Relaxed point defects in Fe3Co (P4/mmm)

Each is one defect in a periodic cell, named by the atoms that it adds and removes. Nearby atoms may have rearranged, and its site needn't be the most stable one. Unless it was free, the lattice is the bulk crystal's, which may come from another functional.

One interstitial H atom (Co8Fe24H, net moment 78.8 μB), relaxed in r2SCAN with the lattice free:
33
Lattice="0 0 -11.3909 -4.0313 -4.0313 -17.0864 -4.0322 4.0322 -17.0864" pbc="T T T"
Fe -8.047 0.016 -39.936
Fe -8.047 0.016 -36.961
Fe -6.042 0 -35.592
Co -6.052 2.01 -34.18
Fe -6.048 -0.004 -32.753
Co -6.052 2.01 -31.325
Fe -6.042 0 -29.914
Fe -4.039 0.002 -28.482
Co -6.046 2.017 -28.483
Fe -4.034 -2.018 -27.057
Fe -6.042 0.003 -27.057
Fe -4.036 2.017 -27.057
Fe -4.039 0.002 -25.633
Co -6.046 2.017 -25.632
Fe -4.031 4.031 -25.641
Fe -4.03 -2.012 -24.218
Fe -4.03 2.012 -24.213
Fe -4.028 -0.009 -22.786
Fe -4.027 -2.012 -21.362
Fe -4.013 1.956 -21.362
H -4.495 3.567 -21.362
Fe -4.028 -0.009 -19.937
Fe -4.03 -2.012 -18.505
Fe -2.018 0 -18.518
Fe -4.03 2.012 -18.51
Co -2.017 2.017 -17.091
Fe -4.031 4.031 -17.083
Fe -2.074 0.017 -15.666
Co -2.017 2.017 -14.241
Fe -2.018 0 -12.815
Co -2.013 2.013 -11.396
Fe -2.013 -0.006 -9.971
Co -2.013 2.013 -8.546
